Relaxed structures: BaCu2O4

One point defect at a time was put into BaCu2O4: O vacancy; Ba vacancy. The perfect cell has 28 atoms. Its lattice was held, and the atoms relaxed.

A neutral O vacancy in BaCu2O4 (I41/a), 28-atom cell, relaxed in r2SCAN (VASP):
27
Lattice="-6.2701 0 0 0 -6.2701 0 0 0 9.4918" pbc="T T T"
O -4.672 -4.021 0.424
O -1.596 -2.219 0.48
Cu -3.084 -1.244 1.025
Cu -3.187 -4.808 1.169
O -2.001 -6.163 1.89
O -4.61 -0.887 2.019
Ba -6.165 -3.017 2.353
O -4.054 -4.668 2.79
Cu -4.699 -6.191 3.589
Cu -1.489 -6.115 3.643
O -0.823 -4.499 4.304
O -5.31 -1.493 4.352
Ba -3.137 -3.127 4.783
O -1.548 -1.037 5.063
O -4.705 -5.289 5.191
Cu -6.243 -4.598 5.939
Cu -0.021 -1.595 5.929
O -1.555 -4.056 6.741
O -4.742 -2.258 6.684
Ba -3.117 -0.021 7.086
O -0.929 -1.61 7.544
O -5.355 -4.7 7.554
Cu -4.716 -3.146 8.293
Cu -1.564 -3.147 8.349
O -4.116 -1.596 9.025
O -2.146 -4.72 9.143
Ba -6.249 -0.006 9.473

A neutral O vacancy in BaCu2O4 (I41/a), 28-atom cell, relaxed in PBEsol (VASP):
27
Lattice="-6.2296 0 0 0 -6.2296 0 0 0 9.4603" pbc="T T T"
O -4.65 -3.989 0.428
O -1.571 -2.199 0.487
Cu -3.059 -1.231 1.023
Cu -3.165 -4.777 1.163
O -1.975 -6.116 1.887
O -4.592 -0.899 2.007
Ba -6.129 -3.007 2.344
O -4.038 -4.634 2.783
Cu -4.675 -6.158 3.574
Cu -1.49 -6.086 3.64
O -0.827 -4.468 4.283
O -5.282 -1.504 4.326
Ba -3.123 -3.119 4.769
O -1.558 -1.044 5.051
O -4.668 -5.265 5.182
Cu -6.203 -4.565 5.918
Cu -0.023 -1.585 5.909
O -1.553 -4.027 6.714
O -4.697 -2.228 6.655
Ba -3.091 -0.016 7.065
O -5.309 -4.674 7.531
O -0.92 -1.581 7.528
Cu -4.682 -3.117 8.265
Cu -1.55 -3.119 8.322
O -4.085 -1.565 8.983
O -2.12 -4.695 9.11
Ba -6.202 -0.003 9.442

A neutral Ba vacancy in BaCu2O4 (I41/a), 28-atom cell, spin-polarized, relaxed in r2SCAN (VASP):
{"group": "P-4", "cell": {"a": 6.27, "c": 9.492}, "sites": [["Ba", "1b", 0, 0, 0.5], ["Ba", "2g", 0, 0.5, 0.228], ["Cu", "4h", 0.0038, 0.2511, 0.8739], ["Cu", "4h", 0.2503, 0.5004, 0.6241], ["O", "4h", 0.1519, 0.2537, 0.7069], ["O", "4h", 0.1561, 0.7607, 0.0349], ["O", "4h", 0.2357, 0.6525, 0.7884], ["O", "4h", 0.2537, 0.3585, 0.454]]}

A neutral Ba vacancy in BaCu2O4 (I41/a), 28-atom cell, spin-polarized, relaxed in PBEsol (VASP):
{"group": "P-4", "cell": {"a": 6.23, "c": 9.46}, "sites": [["Ba", "1b", 0, 0, 0.5], ["Ba", "2g", 0, 0.5, 0.228], ["Cu", "4h", 0.0041, 0.25, 0.8737], ["Cu", "4h", 0.2497, 0.5008, 0.6241], ["O", "4h", 0.153, 0.2518, 0.7061], ["O", "4h", 0.1554, 0.7585, 0.0355], ["O", "4h", 0.2373, 0.653, 0.789], ["O", "4h", 0.2516, 0.3578, 0.4535]]}
